Relaxed structures: Pd(001) on CaF2(110) (fluorite structure)

The metal film is strained to fit the substrate, and the learned potential PET-MAD placed it. DFT then relaxed the substrate's upper half and the film's two nearest planes, with the rest of the film rigid.

The substrate's slab alone (25 Ca and 50 F atoms), relaxed in r2SCAN+rVV10:
75
Lattice="0 5.4162 0 -19.149 0 0 0 0 27.1787" pbc="T T F"
F -17.234 1.294 5.5
F -13.405 1.294 5.5
F -9.575 1.294 5.5
F -5.745 1.294 5.5
F -1.915 1.294 5.5
F -17.234 4.127 5.501
F -13.404 4.127 5.501
F -9.575 4.127 5.501
F -5.745 4.127 5.501
F -1.915 4.127 5.501
Ca -15.319 0.003 5.657
Ca -11.49 0.003 5.657
Ca -7.66 0.003 5.657
Ca -3.83 0.003 5.657
Ca 0 0.003 5.657
F -15.319 1.362 7.443
F -11.49 1.362 7.443
F -7.66 1.362 7.443
F -3.83 1.362 7.443
F 0 1.362 7.443
Ca -17.234 2.71 7.361
Ca -13.404 2.71 7.361
Ca -9.575 2.71 7.361
Ca -5.745 2.71 7.361
Ca -1.915 2.71 7.361
F -15.319 4.058 7.443
F -11.489 4.058 7.443
F -7.66 4.058 7.443
F -3.83 4.058 7.443
F 0 4.058 7.443
Ca -15.319 0 9.341
Ca -11.489 0 9.341
Ca -7.66 0 9.341
Ca -3.83 0 9.341
Ca 0 0 9.341
F -17.234 1.354 9.341
F -13.404 1.354 9.341
F -9.575 1.354 9.341
F -5.745 1.354 9.341
F -1.915 1.354 9.341
F -17.234 4.062 9.341
F -13.404 4.062 9.341
F -9.575 4.062 9.341
F -5.745 4.062 9.341
F -1.915 4.062 9.341
F -15.319 1.36 11.239
F -11.49 1.36 11.239
F -7.66 1.36 11.239
F -3.83 1.36 11.239
F 0 1.36 11.239
F -15.319 4.056 11.239
F -11.49 4.056 11.239
F -7.66 4.056 11.239
F -3.83 4.056 11.239
F 0 4.056 11.239
Ca -17.234 2.708 11.322
Ca -13.405 2.708 11.322
Ca -9.575 2.708 11.322
Ca -5.745 2.708 11.322
Ca -1.915 2.708 11.322
Ca -15.319 0.001 13.025
Ca -11.49 0.001 13.025
Ca -7.66 0.001 13.025
Ca -3.83 0.001 13.025
Ca 0 0.001 13.025
F -17.234 1.293 13.18
F -13.404 1.293 13.18
F -9.575 1.293 13.18
F -5.745 1.293 13.18
F -1.915 1.293 13.18
F -17.234 4.126 13.18
F -13.405 4.126 13.18
F -9.575 4.126 13.18
F -5.745 4.126 13.18
F -1.915 4.126 13.18

The strained film alone (56 Pd atoms), relaxed in r2SCAN+rVV10:
56
Lattice="0 5.4162 0 -19.149 0 0 0 0 27.1787" pbc="T T F"
Pd -16.536 1.591 15.402
Pd -13.801 1.591 15.402
Pd -11.065 1.591 15.402
Pd -8.329 1.591 15.402
Pd -5.594 1.591 15.402
Pd -2.858 1.591 15.402
Pd -0.123 1.591 15.402
Pd -16.536 4.299 15.402
Pd -13.801 4.299 15.402
Pd -11.065 4.299 15.402
Pd -8.329 4.299 15.402
Pd -5.594 4.299 15.402
Pd -2.858 4.299 15.402
Pd -0.123 4.299 15.402
Pd -17.905 0.236 17.369
Pd -15.17 0.236 17.369
Pd -12.434 0.236 17.369
Pd -9.699 0.236 17.369
Pd -6.963 0.236 17.369
Pd -4.228 0.236 17.369
Pd -1.492 0.236 17.369
Pd -17.905 2.944 17.369
Pd -15.17 2.944 17.369
Pd -12.434 2.944 17.369
Pd -9.699 2.944 17.369
Pd -6.963 2.944 17.369
Pd -4.228 2.944 17.369
Pd -1.492 2.944 17.369
Pd -16.538 1.59 19.36
Pd -13.802 1.59 19.36
Pd -11.067 1.59 19.36
Pd -8.331 1.59 19.36
Pd -5.596 1.59 19.36
Pd -2.86 1.59 19.36
Pd -0.124 1.59 19.36
Pd -16.538 4.298 19.36
Pd -13.802 4.298 19.36
Pd -11.067 4.298 19.36
Pd -8.331 4.298 19.36
Pd -5.596 4.298 19.36
Pd -2.86 4.298 19.36
Pd -0.124 4.298 19.36
Pd -17.906 0.236 21.306
Pd -15.17 0.236 21.306
Pd -12.435 0.236 21.306
Pd -9.699 0.236 21.306
Pd -6.963 0.236 21.306
Pd -4.228 0.236 21.306
Pd -1.492 0.236 21.306
Pd -17.906 2.944 21.306
Pd -15.17 2.944 21.306
Pd -12.435 2.944 21.306
Pd -9.699 2.944 21.306
Pd -6.963 2.944 21.306
Pd -4.228 2.944 21.306
Pd -1.492 2.944 21.306
